Relaxed surfaces of FNHf (P4/mmm)

Miller indices refer to the conventional cell with roughly a = 3.0 Å, c = 4.1 Å. A slab's termination, or an adsorbate's site, needn't be the most stable one. Unless it was free, the lattice is the bulk crystal's, which may come from another functional.

A (001) slab (8 F, 8 Hf and 8 N atoms), relaxed in r2SCAN+rVV10:
24
Lattice="3.0664 0 0 0 6.1328 0 0 0 31.6501" pbc="T T F"
F 0 0 7.395
Hf 0 0 9.281
N 1.533 1.578 9.495
N 1.533 4.555 9.495
Hf 0 3.066 9.769
F 0 0 11.547
F 0 3.066 11.748
Hf 0 0 13.582
N 1.533 1.537 13.734
N 1.533 4.596 13.734
Hf 0 3.066 13.889
F 0 0 15.73
F 0 3.066 15.92
Hf 0 0 17.761
N 1.533 1.529 17.916
N 1.533 4.603 17.916
Hf 0 3.066 18.068
F 0 0 19.902
F 0 3.066 20.103
Hf 0 0 21.881
N 1.533 1.489 22.155
N 1.533 4.644 22.155
Hf 0 3.066 22.369
F 0 3.066 24.255

A (110) slab (7 F, 7 Hf and 7 N atoms), relaxed in r2SCAN+rVV10 with the first 9 atoms held:
21
Lattice="4.1625 0 0 0 4.3365 0 0 0 28.0096" pbc="T T F"
F 0 0 11.837
Hf 2.081 0 11.837
N 2.081 2.168 11.837
N 2.081 0 14.005
F 0 2.168 14.005
Hf 2.081 2.168 14.005
F 0 0 16.173
Hf 2.081 0 16.173
N 2.081 2.168 16.173
F 0 0 7.032
Hf 2.081 0 7.532
N 2.081 2.168 7.6
N 2.081 0 9.576
Hf 2.081 2.168 9.633
F 0 2.168 9.759
F 0 2.168 18.251
N 2.081 0 18.434
Hf 2.081 2.168 18.376
N 2.081 2.168 20.409
Hf 2.081 0 20.478
F 0 0 20.977

A (102) slab (18 F, 18 Hf and 18 N atoms), relaxed in r2SCAN+rVV10 with the first 26 atoms held:
54
Lattice="6.1328 0 0 0 7.412 0 0 0 30.4986" pbc="T T F"
N 1.533 4.775 11.805
N 4.6 4.775 11.805
Hf 0 3.506 12.666
Hf 3.066 3.506 12.666
F 0 7.212 12.666
F 3.066 7.212 12.666
N 1.533 2.238 13.527
N 4.6 2.238 13.527
Hf 0 0.969 14.388
Hf 3.066 0.969 14.388
F 0 4.675 14.388
F 3.066 4.675 14.388
N 1.533 7.113 15.249
N 4.6 7.113 15.249
F 0 2.138 16.11
F 3.066 2.138 16.11
Hf 0 5.844 16.11
Hf 3.066 5.844 16.11
N 1.533 4.576 16.971
N 4.6 4.576 16.971
Hf 0 3.307 17.832
Hf 3.066 3.307 17.832
F 0 7.013 17.832
F 3.066 7.013 17.832
N 1.533 2.038 18.693
N 4.6 2.038 18.693
F 0 6.663 6.701
N 1.377 1.799 8.28
N 4.756 1.799 8.28
Hf 0 0.157 8.385
Hf 0 3.061 8.805
F 0 5.105 8.957
F 3.066 4.466 9.235
Hf 3.066 1.206 9.286
N 1.543 7.059 9.888
N 4.589 7.059 9.888
Hf 3.066 5.837 10.653
F 0 2.513 10.769
F 3.066 2.306 10.94
Hf 0 6.119 11.035
Hf 3.066 0.694 19.463
F 0 4.507 19.559
F 3.066 4.301 19.73
Hf 0 0.976 19.846
N 1.523 7.166 20.611
N 4.61 7.166 20.611
Hf 0 5.607 21.212
F 0 2.348 21.263
F 3.066 1.709 21.542
Hf 3.066 3.753 21.694
Hf 3.066 6.656 22.114
N 1.689 5.014 22.218
N 4.444 5.014 22.218
F 3.066 0.15 23.797

A (100) slab (10 F, 10 Hf and 10 N atoms), relaxed in r2SCAN+rVV10 with the first 14 atoms held:
30
Lattice="4.1625 0 0 0 6.1328 0 0 0 30.332" pbc="T T F"
N 2.081 1.533 12.1
N 2.081 4.6 12.1
F 0 0 13.633
Hf 2.081 0 13.633
F 0 3.066 13.633
Hf 2.081 3.066 13.633
N 2.081 1.533 15.166
N 2.081 4.6 15.166
F 0 0 16.699
Hf 2.081 0 16.699
F 0 3.066 16.699
Hf 2.081 3.066 16.699
N 2.081 1.533 18.232
N 2.081 4.6 18.232
F 0 0 7.058
Hf 2.081 0 7.764
N 2.081 1.405 9.057
N 2.081 4.728 9.057
F 0 3.066 10.398
Hf 2.081 3.066 10.389
F 0 0 10.635
Hf 2.081 0 10.688
Hf 2.081 3.066 19.644
F 0 3.066 19.697
F 0 0 19.934
Hf 2.081 0 19.943
N 2.081 1.662 21.275
N 2.081 4.471 21.275
Hf 2.081 3.066 22.568
F 0 3.066 23.274
